Relaxed structures from a DFT study of a regular Al-O bond near the interface of Al2O3 on cation-terminated In0.5Ga0.5As(001)

They can include metastable forms and reference structures, such as a clean host or a free molecule. Learned potentials proposed many of the starting structures, and made any amorphous part.

A reaction's end (Al58As48Ga28H4In28O98), relaxed in r2SCAN:
264
Lattice="11.849 0 0 0 11.7451 0 0.4268 0.5867 31.418" pbc="T T T"
In 6.538 5.634 0.021
In 0.475 0.113 0.068
Ga 9.105 3.136 0.099
O 7.889 10.598 0.134
Ga 2.676 3.31 0.242
In 11.439 6.614 0.276
In 6.146 0.07 0.457
Ga 2.926 9.175 0.867
Ga 8.989 9.282 0.856
As 4.4 4.745 1.516
As 7.665 1.816 1.661
As 10.274 4.715 1.661
As 1.7 1.671 1.831
As 1.564 7.472 1.833
As 7.552 7.472 1.75
As 10.566 10.783 1.891
As 4.443 10.637 2.012
In 0.072 3.228 3.123
In 5.945 3.278 3.08
Ga 9.042 0.374 3.229
Ga 3.127 6.089 3.191
Ga 8.906 6.08 3.246
In 6.024 8.972 3.288
In 0.105 9.121 3.323
Ga 3.03 0.357 3.4
As 1.715 4.643 4.636
As 7.662 10.548 4.628
As 4.487 1.807 4.722
As 10.334 1.848 4.715
As 7.545 4.636 4.696
As 4.359 7.599 4.733
As 10.321 7.578 4.679
As 1.711 10.555 4.797
In 6.064 0.255 6.137
In 0.124 6.135 6.121
Ga 8.986 9.083 6.135
In 11.915 0.321 6.166
Ga 3.067 3.228 6.161
Ga 8.95 3.237 6.186
In 6.004 6.147 6.172
Ga 3.056 9.089 6.231
As 7.621 1.738 7.646
As 1.699 1.766 7.63
As 4.412 4.684 7.644
As 10.353 4.693 7.618
As 1.68 7.608 7.646
As 7.611 7.638 7.619
As 4.449 10.566 7.64
As 10.334 10.556 7.614
Ga 3.064 0.289 9.085
Ga 8.99 0.271 9.101
In 6.022 3.219 9.105
In 11.939 3.22 9.107
Ga 3.056 6.149 9.097
Ga 8.995 6.17 9.068
In 6.021 9.09 9.121
In 11.92 9.089 9.095
As 7.637 4.713 10.547
As 1.676 10.569 10.54
As 10.359 1.731 10.579
As 4.42 1.754 10.565
As 1.678 4.717 10.564
As 4.432 7.585 10.572
As 10.351 7.598 10.573
As 7.63 10.553 10.575
In 6.063 0.323 12.027
Ga 3.049 3.247 11.992
Ga 9.005 3.248 12.007
Ga 3.018 9.058 11.964
Ga 8.975 9.053 12.023
In 11.954 0.267 12.073
In 6.065 6.159 12.074
In 11.952 6.159 12.087
As 4.408 10.524 13.35
As 1.674 1.841 13.478
As 7.645 1.833 13.488
As 4.435 4.668 13.486
As 10.369 4.663 13.548
As 1.677 7.668 13.547
As 10.335 10.488 13.487
As 7.669 7.607 13.575
Ga 3.095 0.296 14.739
Ga 9.001 0.29 14.863
Ga 3.07 6.143 14.916
In 6.005 9.164 14.887
In 5.998 3.221 15.02
In 11.938 3.228 15.098
Ga 9.05 6.106 15.072
In 11.813 9 15.079
As 1.626 10.726 16.192
As 4.524 1.483 16.33
As 7.485 10.777 16.302
As 4.502 7.593 16.364
As 10.396 1.557 16.465
As 7.686 4.571 16.527
As 1.798 4.714 16.468
As 10.423 7.441 16.71
Ga 2.923 9.1 17.403
Ga 8.791 9.124 17.492
Ga 3.09 2.916 17.619
In 6.424 6.482 17.767
In 0.451 0.491 18.016
Ga 8.94 2.798 17.978
O 1.547 8.055 18.147
In 6.112 0.407 18.279
In 0.649 6.183 18.347
O 7.404 8.186 18.38
O 1.64 2.138 18.584
O 7.883 1.509 18.93
O 4.352 3.381 18.929
H 9.757 3.666 18.972
O 2.834 10.069 19.087
O 8.77 10.187 19.115
H 7.088 3.857 19.481
O 3.219 6.007 19.538
O 4.355 0.736 19.593
Al 1.378 9.034 19.587
H 7.63 4.319 19.694
O 5.75 10.283 19.663
O 0.715 4.611 19.788
Al 4.518 4.901 19.777
O 5.905 6.032 19.754
Al 7.242 9.319 19.75
O 11.521 9.345 19.836
O 11.693 11.769 19.949
Al 1.173 2.952 20.079
Al 10.216 10.648 20.124
Al 4.066 10.823 20.146
O 11.845 6.969 20.488
Al 4.408 2.278 20.57
Al 8.054 1.47 20.755
O 11.495 2.496 20.838
O 6.302 2.189 20.912
Al 3.067 6.838 21.026
O 2.288 8.367 20.951
O 9.613 0.487 21.115
O 2.632 2.952 21.085
O 7.207 8.246 21.198
O 4.794 4.055 21.343
Al 0.472 5.51 21.268
Al 11.042 8.348 21.339
Al 6.178 6.77 21.36
O 9.62 9.546 21.409
O 8.608 3.079 21.528
Al 11.46 0.839 21.632
O 3.232 10.641 21.808
Al 6.734 3.699 21.895
O 7.38 11.923 21.923
Al 10.329 3.278 21.964
O 2.126 5.673 22.036
O 4.533 6.943 22
O 4.332 1.229 22.171
O 10.977 4.908 22.246
O 6.948 5.465 22.311
O 1.282 0.929 22.387
Al 3.087 4.086 22.447
O 9.923 7.395 22.465
Al 8.521 8.561 22.488
O 0.363 9.064 22.53
Al 2.182 9.277 22.482
Al 6.017 1.101 22.597
Al 9.01 11.492 22.812
Al 2.911 12.13 22.818
O 10.893 11.447 23.036
O 11.044 2.32 23.271
O 6.549 2.713 23.354
Al 10.3 6.037 23.494
O 1.63 3.74 23.614
O 2.893 8.111 23.643
O 4.186 4.752 23.691
O 8.581 9.962 23.671
Al 1.065 2.054 23.802
Al 3.812 6.563 23.809
O 7.624 7.686 23.821
Al 11.828 10.227 23.829
O 8.861 1.167 23.956
Al 7.298 5.984 24.017
O 1.811 10.342 24.082
O 8.969 5.169 24.224
O 6.191 0.469 24.369
O 2.824 1.292 24.363
O 11.775 6.359 24.445
Al 7.353 1.785 24.597
Al 1.203 5.103 24.73
O 5.291 6.812 24.732
Al 10.337 1.673 24.908
Al 8.193 8.934 25.093
Al 2.419 8.989 25.109
O 12.116 1.439 25.245
Al 5.06 4.658 25.241
O 6.82 4.792 25.234
O 11.04 9.551 25.244
O 2.652 5.935 25.253
O 6.372 9.543 25.385
O 9.49 7.554 25.547
Al 8.554 4.141 25.706
Al 11.424 7.765 25.709
O 10.256 3.355 25.788
Al 6.099 11.227 25.844
Al 3.719 1.463 25.886
Al 5.412 8.159 25.891
O 4.65 3.029 25.965
O 7.846 2.522 26.069
O 1.264 8.311 26.222
O 3.746 8.756 26.227
O 9.768 0.493 26.278
O 1.055 4.298 26.313
O 4.594 11.799 26.536
O 8.607 9.691 26.694
Al 10.301 10.5 26.704
Al 0.765 1.039 26.851
O 4.552 5.359 26.908
Al 2.64 5.1 27.024
O 2.419 1.486 27.128
Al 11.439 3.658 27.095
Al 9.391 6.647 27.056
O 11.155 6.563 27.056
O 6.583 7.472 27.083
O 12.117 11.166 27.071
O 6.967 12.044 27.202
O 8.736 5.038 27.252
Al 8.477 1.273 27.368
Al 2.617 8.09 27.607
Al 4.88 3.658 27.736
O 11.57 2.062 27.876
O 1.935 6.445 27.987
Al 7.639 8.834 28.034
Al 5.614 6.33 28.131
O 3.127 3.805 28.213
O 10.831 9.446 28.216
O 4.179 7.554 28.42
O 6.062 9.711 28.44
Al 5.435 12.091 28.353
O 4.937 2.083 28.465
O 8.818 2.66 28.539
O 6.286 4.61 28.479
Al 12.123 6.2 28.454
O 8.873 7.459 28.467
Al 12.223 10.406 28.629
Al 8.031 4.215 28.722
O 11.764 4.489 28.691
O 1.971 9.516 28.7
Al 3.104 1.947 28.761
O 9.25 12.043 28.822
O 3.729 11.894 29.147
Al 10.574 1.403 29.233
Al 5.205 8.564 29.436
Al 9.998 8.469 29.464
O 8.441 9.495 29.523
O 6.203 7.115 29.747
O 11.442 7.178 29.683
O 11.762 11.765 29.728
Al 3.036 10.469 29.769
Al 8.088 11.154 29.793
O 6.533 12.022 29.833
O 1.738 2.125 29.919
Al 0.653 3.53 30.023
O 8.341 4.748 30.435
O 10.905 2.672 30.573
O 4.193 9.379 30.593
H 4.143 3.25 30.691
O 1.503 4.647 31.068
O 10.467 8.815 31.181
O 2.15 10.779 31.255

A reaction's end (Al58As48Ga28H4In28O98), relaxed in r2SCAN:
264
Lattice="11.849 0 0 0 11.7451 0 0.4268 0.5867 31.418" pbc="T T T"
In 6.533 5.642 0.029
In 0.486 0.104 0.093
Ga 9.09 3.13 0.096
O 7.878 10.594 0.144
Ga 2.679 3.305 0.248
In 11.431 6.623 0.282
In 6.139 0.075 0.465
Ga 2.93 9.175 0.876
Ga 8.984 9.283 0.865
As 4.399 4.749 1.517
As 7.662 1.819 1.666
As 10.271 4.714 1.653
As 1.706 1.676 1.843
As 1.562 7.475 1.836
As 7.551 7.475 1.758
As 10.564 10.784 1.896
As 4.442 10.642 2.019
In 0.075 3.241 3.123
In 5.949 3.288 3.085
Ga 9.046 0.384 3.234
Ga 3.129 6.095 3.194
Ga 8.914 6.084 3.247
In 6.029 8.984 3.295
In 0.112 9.129 3.33
Ga 3.038 0.365 3.412
As 1.719 4.654 4.639
As 7.668 10.561 4.631
As 4.496 1.819 4.728
As 10.341 1.861 4.715
As 7.555 4.646 4.697
As 4.363 7.61 4.732
As 10.327 7.586 4.68
As 1.717 10.565 4.801
In 6.078 0.272 6.145
In 0.136 6.153 6.127
Ga 8.997 9.098 6.136
In 11.926 0.34 6.167
Ga 3.077 3.245 6.164
Ga 8.962 3.252 6.19
In 6.019 6.166 6.169
Ga 3.067 9.104 6.234
As 1.711 1.784 7.628
As 7.635 1.757 7.65
As 4.428 4.706 7.638
As 10.366 4.711 7.621
As 7.622 7.658 7.618
As 4.46 10.584 7.642
As 10.347 10.574 7.61
As 1.695 7.626 7.651
Ga 3.078 0.312 9.088
Ga 9.011 0.292 9.101
In 6.034 3.244 9.102
In 11.962 3.245 9.109
Ga 3.086 6.176 9.099
Ga 9.011 6.195 9.068
In 6.036 9.112 9.123
In 11.939 9.117 9.093
As 7.644 4.742 10.54
As 1.691 10.596 10.543
As 4.435 1.782 10.562
As 10.384 1.753 10.576
As 1.721 4.733 10.555
As 4.448 7.621 10.585
As 10.371 7.625 10.567
As 7.648 10.579 10.57
In 6.081 0.353 12.017
Ga 3.08 3.273 12.012
Ga 9.022 3.279 11.985
Ga 3.036 9.103 11.984
Ga 8.996 9.085 12.016
In 11.984 0.301 12.084
In 6.081 6.189 12.081
In 12.009 6.197 12.054
As 4.43 10.582 13.366
As 1.709 1.864 13.502
As 7.663 1.863 13.468
As 4.458 4.7 13.509
As 10.426 4.691 13.48
As 10.349 10.526 13.484
As 7.695 7.645 13.564
As 1.706 7.693 13.551
Ga 3.143 0.349 14.8
Ga 9.002 0.325 14.856
In 6.009 9.186 14.885
In 6.082 3.297 15.023
Ga 3.104 6.183 14.952
Ga 9.154 6.161 14.995
In 11.928 3.248 15.078
In 11.853 9.055 15.062
As 1.665 10.744 16.213
As 7.472 10.827 16.288
As 4.534 1.618 16.403
As 1.738 4.757 16.447
As 4.556 7.615 16.376
As 10.394 1.579 16.462
As 7.885 4.629 16.455
As 10.422 7.526 16.685
Ga 2.94 9.074 17.402
Ga 8.758 9.18 17.496
Ga 2.968 2.995 17.656
H 5.746 3.816 17.742
In 6.519 6.448 17.732
O 5.155 4.565 17.865
In 0.407 0.466 18.007
Ga 8.965 2.827 17.996
O 1.553 8.031 18.139
In 6.1 0.428 18.287
In 0.534 6.202 18.306
O 7.376 8.252 18.373
O 1.529 2.114 18.587
O 7.875 1.543 18.922
H 9.732 3.685 19.035
H 3.623 3.325 19.072
O 2.837 10.044 19.095
O 8.761 10.22 19.14
Al 4.697 4.956 19.543
O 3.303 5.96 19.505
O 4.259 0.795 19.624
Al 1.384 9.012 19.574
O 5.738 10.361 19.673
O 0.749 4.609 19.778
O 6.048 6.128 19.768
Al 7.218 9.349 19.766
O 11.532 9.335 19.852
O 11.689 11.754 19.955
Al 1.195 2.949 20.094
Al 10.221 10.637 20.134
Al 4.029 10.853 20.146
O 11.747 6.942 20.446
Al 8.059 1.39 20.746
Al 4.398 2.173 20.773
O 6.308 1.966 20.948
O 11.52 2.498 20.866
O 2.261 8.282 20.932
O 5.036 3.928 20.952
Al 3.09 6.764 20.977
O 9.629 0.487 21.124
O 2.66 2.947 21.191
Al 0.412 5.507 21.23
O 7.19 8.29 21.23
Al 11.022 8.335 21.339
Al 6.203 6.771 21.381
O 9.626 9.547 21.433
O 8.576 3.059 21.458
Al 11.46 0.823 21.625
Al 6.748 3.629 21.816
O 3.187 10.597 21.793
O 7.428 11.793 21.941
Al 10.301 3.253 21.954
O 2.065 5.667 22.02
O 4.526 6.913 21.996
O 10.942 4.891 22.235
O 4.335 1.103 22.273
O 6.927 5.41 22.309
O 1.27 0.909 22.403
Al 2.172 9.212 22.448
O 9.903 7.381 22.474
Al 8.507 8.551 22.503
O 0.36 9.017 22.545
Al 6.06 0.983 22.604
Al 2.849 4.09 22.552
Al 9.03 11.438 22.828
Al 2.859 12.031 22.899
O 10.903 11.418 23.034
O 11.002 2.301 23.281
O 6.553 2.659 23.306
Al 10.281 6.017 23.491
O 4.163 4.693 23.562
O 2.873 8.08 23.64
O 1.497 3.731 23.676
Al 3.788 6.533 23.741
O 8.598 9.916 23.708
Al 1.009 2.011 23.822
O 7.591 7.638 23.823
Al 11.83 10.2 23.828
O 8.854 1.129 23.959
Al 7.313 5.918 23.988
O 1.832 10.344 24.06
O 8.967 5.13 24.231
O 2.766 1.293 24.389
O 6.217 12.167 24.381
O 11.741 6.352 24.46
Al 7.345 1.768 24.582
O 5.224 6.735 24.734
Al 1.13 5.097 24.796
Al 10.3 1.659 24.931
Al 8.168 8.892 25.107
Al 2.417 8.971 25.1
Al 5.008 4.694 25.203
O 6.786 4.762 25.216
O 2.653 5.846 25.218
O 12.072 1.413 25.266
O 11.04 9.54 25.251
O 6.346 9.505 25.381
O 9.469 7.537 25.554
Al 8.523 4.12 25.722
Al 11.4 7.761 25.719
O 10.231 3.34 25.817
Al 3.696 1.466 25.894
O 4.597 3.053 25.939
Al 5.392 8.108 25.874
Al 6.094 11.195 25.858
O 7.824 2.497 26.058
O 1.257 8.289 26.207
O 3.736 8.724 26.221
O 9.741 12.222 26.301
O 1.016 4.294 26.366
O 4.582 11.796 26.52
O 8.585 9.671 26.697
Al 10.28 10.488 26.707
Al 0.747 1.027 26.867
O 4.526 5.359 26.914
Al 2.629 5.075 27.039
O 2.399 1.479 27.139
Al 11.398 3.64 27.137
Al 9.369 6.636 27.066
O 11.135 6.557 27.068
O 6.561 7.449 27.078
O 12.106 11.151 27.08
O 6.955 12.019 27.221
O 8.701 5.035 27.255
Al 8.453 1.268 27.389
Al 2.608 8.076 27.609
Al 4.864 3.656 27.718
O 11.55 2.041 27.9
O 1.917 6.433 27.978
Al 7.618 8.823 28.041
Al 5.589 6.322 28.142
O 3.116 3.792 28.225
O 10.814 9.433 28.213
O 4.925 2.074 28.435
O 4.159 7.545 28.435
O 6.043 9.699 28.436
Al 5.426 12.084 28.356
O 8.741 2.663 28.535
O 6.252 4.61 28.487
Al 12.108 6.188 28.463
O 8.854 7.45 28.477
Al 12.216 10.38 28.631
Al 7.991 4.218 28.733
O 11.73 4.481 28.723
O 1.967 9.503 28.7
Al 3.095 1.941 28.768
O 9.244 12.05 28.851
O 3.721 11.889 29.148
Al 10.605 1.347 29.269
Al 5.192 8.557 29.442
Al 9.981 8.464 29.468
O 8.426 9.494 29.522
O 6.196 7.114 29.748
O 11.439 7.184 29.686
O 11.774 11.728 29.746
Al 3.03 10.463 29.773
Al 8.074 11.152 29.805
O 6.516 12.015 29.842
O 1.724 2.111 29.925
Al 0.641 3.518 30.043
O 8.325 4.753 30.44
O 10.895 2.647 30.583
O 4.189 9.377 30.599
H 4.139 3.233 30.693
O 1.505 4.636 31.072
O 10.456 8.819 31.181
O 2.151 10.773 31.262

A reaction's end (Al58As48Ga28H4In28O98), relaxed in r2SCAN:
264
Lattice="11.849 0 0 0 11.7451 0 0.4268 0.5867 31.418" pbc="T T T"
In 6.54 5.633 0.02
In 0.475 0.113 0.066
Ga 9.107 3.136 0.098
O 7.89 10.598 0.132
Ga 2.676 3.31 0.241
In 11.441 6.613 0.275
In 6.147 0.069 0.455
Ga 2.927 9.176 0.866
Ga 8.989 9.281 0.854
As 4.4 4.745 1.515
As 7.665 1.816 1.66
As 10.274 4.715 1.661
As 7.552 7.472 1.749
As 1.699 1.671 1.83
As 1.564 7.472 1.832
As 10.566 10.783 1.889
As 4.444 10.638 2.01
In 0.072 3.228 3.122
In 5.945 3.278 3.079
Ga 9.042 0.374 3.227
Ga 3.127 6.089 3.189
Ga 8.906 6.081 3.245
In 6.024 8.972 3.287
In 0.105 9.122 3.322
Ga 3.03 0.357 3.399
As 1.715 4.644 4.635
As 7.662 10.549 4.628
As 4.487 1.808 4.721
As 10.334 1.848 4.714
As 7.545 4.637 4.695
As 4.359 7.6 4.732
As 10.321 7.579 4.678
As 1.711 10.556 4.796
In 6.064 0.256 6.136
In 0.124 6.136 6.12
Ga 8.986 9.084 6.134
In 11.915 0.322 6.165
Ga 3.066 3.229 6.16
Ga 8.949 3.238 6.185
In 6.003 6.148 6.171
Ga 3.055 9.09 6.23
As 7.621 1.739 7.645
As 1.698 1.767 7.629
As 4.412 4.685 7.643
As 10.352 4.694 7.617
As 1.68 7.61 7.645
As 7.61 7.64 7.618
As 4.449 10.567 7.639
As 10.334 10.557 7.613
Ga 3.064 0.291 9.084
Ga 8.99 0.272 9.099
In 6.022 3.221 9.104
In 11.939 3.222 9.106
Ga 3.056 6.15 9.095
Ga 8.995 6.172 9.067
In 6.021 9.092 9.119
In 11.92 9.09 9.093
As 7.636 4.715 10.547
As 1.676 10.571 10.539
As 10.358 1.732 10.577
As 4.42 1.756 10.564
As 1.678 4.719 10.563
As 4.431 7.587 10.571
As 10.35 7.6 10.572
As 7.63 10.556 10.574
In 6.063 0.326 12.026
Ga 3.048 3.248 11.991
Ga 9.005 3.25 12.006
Ga 3.018 9.06 11.963
Ga 8.975 9.056 12.022
In 11.954 0.269 12.072
In 6.064 6.161 12.073
In 11.952 6.161 12.085
As 4.408 10.527 13.348
As 1.674 1.841 13.478
As 7.645 1.836 13.488
As 4.434 4.669 13.485
As 10.371 4.663 13.547
As 1.677 7.67 13.546
As 10.334 10.492 13.488
As 7.669 7.61 13.573
Ga 3.095 0.297 14.739
Ga 9.002 0.296 14.865
Ga 3.067 6.142 14.915
In 6.005 9.167 14.885
In 5.998 3.224 15.02
In 11.941 3.231 15.099
Ga 9.046 6.104 15.067
In 11.815 9.005 15.076
As 1.627 10.728 16.194
As 4.523 1.487 16.329
As 7.484 10.782 16.302
As 4.5 7.596 16.358
As 10.396 1.564 16.468
As 7.685 4.577 16.525
As 1.795 4.719 16.471
As 10.417 7.447 16.702
Ga 2.919 9.095 17.403
Ga 8.79 9.131 17.493
Ga 3.09 2.92 17.62
In 6.42 6.492 17.761
In 0.451 0.492 18.018
Ga 8.939 2.804 17.982
O 1.545 8.048 18.146
In 6.107 0.407 18.278
In 0.615 6.188 18.337
O 7.403 8.192 18.38
O 1.64 2.138 18.583
O 7.882 1.511 18.93
O 4.354 3.375 18.928
H 9.743 3.678 18.981
O 2.834 10.061 19.087
O 8.771 10.189 19.117
H 7.075 3.704 19.494
O 3.242 6.004 19.534
O 4.348 0.732 19.591
H 7.421 4.352 19.605
Al 1.378 9.027 19.586
O 5.75 10.283 19.664
O 0.72 4.614 19.78
Al 4.536 4.895 19.774
O 5.923 6.031 19.754
Al 7.243 9.322 19.752
O 11.522 9.345 19.836
O 11.695 11.769 19.95
Al 1.174 2.955 20.076
Al 10.218 10.649 20.125
Al 4.064 10.82 20.146
O 11.837 6.968 20.483
Al 4.405 2.272 20.57
Al 8.056 1.463 20.756
O 11.496 2.498 20.833
O 6.3 2.173 20.914
O 2.287 8.358 20.95
Al 3.076 6.832 21.019
O 9.615 0.486 21.116
O 2.634 2.952 21.084
O 7.21 8.247 21.198
O 4.803 4.049 21.341
Al 0.475 5.511 21.261
Al 11.04 8.347 21.338
Al 6.184 6.77 21.361
O 9.621 9.547 21.41
O 8.605 3.077 21.521
Al 11.461 0.842 21.633
O 3.23 10.636 21.806
Al 6.736 3.694 21.892
O 7.383 11.915 21.924
Al 10.327 3.279 21.957
O 2.129 5.671 22.028
O 4.538 6.943 21.999
O 4.33 1.221 22.171
O 10.979 4.907 22.241
O 6.951 5.461 22.31
O 1.283 0.929 22.386
Al 3.089 4.086 22.444
O 9.923 7.394 22.465
Al 8.523 8.56 22.49
O 0.364 9.06 22.529
Al 2.182 9.271 22.479
Al 6.018 1.095 22.595
Al 9.012 11.488 22.813
Al 2.91 12.123 22.82
O 10.894 11.445 23.036
O 11.044 2.317 23.264
O 6.55 2.708 23.351
Al 10.304 6.034 23.491
O 1.631 3.74 23.612
O 2.893 8.109 23.643
O 4.188 4.752 23.687
O 8.583 9.959 23.673
Al 1.068 2.054 23.8
Al 3.813 6.562 23.806
O 7.623 7.683 23.82
Al 11.83 10.225 23.828
O 8.862 1.164 23.954
Al 7.306 5.978 24.013
O 1.813 10.341 24.079
O 8.974 5.165 24.222
O 6.192 0.465 24.368
O 2.825 1.29 24.362
O 11.777 6.358 24.443
Al 7.353 1.782 24.595
Al 1.205 5.101 24.73
O 5.288 6.808 24.735
Al 10.338 1.672 24.905
Al 8.193 8.93 25.094
Al 2.421 8.988 25.108
O 12.117 1.44 25.242
Al 5.061 4.664 25.239
O 6.823 4.791 25.231
O 11.041 9.548 25.243
O 2.653 5.933 25.252
O 6.372 9.54 25.385
O 9.491 7.552 25.547
Al 8.556 4.139 25.705
Al 11.425 7.764 25.708
O 10.257 3.353 25.785
Al 6.099 11.224 25.843
Al 3.72 1.464 25.884
Al 5.413 8.156 25.892
O 4.651 3.031 25.962
O 7.847 2.519 26.066
O 1.265 8.309 26.221
O 3.747 8.756 26.226
O 9.77 0.491 26.276
O 1.056 4.297 26.312
O 4.595 11.799 26.535
O 8.608 9.689 26.693
Al 10.302 10.499 26.703
Al 0.766 1.039 26.849
O 4.554 5.359 26.909
Al 2.641 5.099 27.023
O 2.42 1.486 27.125
Al 11.439 3.657 27.093
Al 9.392 6.646 27.056
O 11.156 6.562 27.055
O 6.584 7.471 27.083
O 12.118 11.165 27.069
O 6.969 12.042 27.2
O 8.738 5.036 27.251
Al 8.478 1.271 27.366
Al 2.618 8.09 27.606
Al 4.881 3.658 27.734
O 11.571 2.061 27.874
O 1.936 6.445 27.986
Al 7.64 8.832 28.034
Al 5.615 6.329 28.132
O 3.128 3.804 28.211
O 10.832 9.445 28.215
O 4.18 7.554 28.419
O 6.064 9.71 28.44
Al 5.435 12.091 28.351
O 4.938 2.082 28.462
O 8.819 2.658 28.537
O 6.288 4.609 28.477
Al 12.125 6.199 28.452
O 8.875 7.457 28.467
Al 12.224 10.406 28.627
Al 8.032 4.213 28.721
O 11.765 4.488 28.689
O 1.972 9.516 28.698
Al 3.105 1.947 28.759
O 9.251 12.041 28.819
O 3.73 11.894 29.145
Al 10.574 1.403 29.231
Al 5.206 8.563 29.436
Al 9.999 8.468 29.463
O 8.443 9.494 29.522
O 6.204 7.114 29.747
O 11.444 7.178 29.682
O 11.762 11.765 29.726
Al 3.037 10.469 29.768
Al 8.089 11.153 29.791
O 6.534 12.022 29.831
O 1.739 2.125 29.918
Al 0.654 3.529 30.022
O 8.342 4.747 30.434
O 10.906 2.671 30.571
O 4.194 9.379 30.592
H 4.145 3.25 30.69
O 1.504 4.647 31.067
O 10.468 8.814 31.181
O 2.151 10.779 31.253
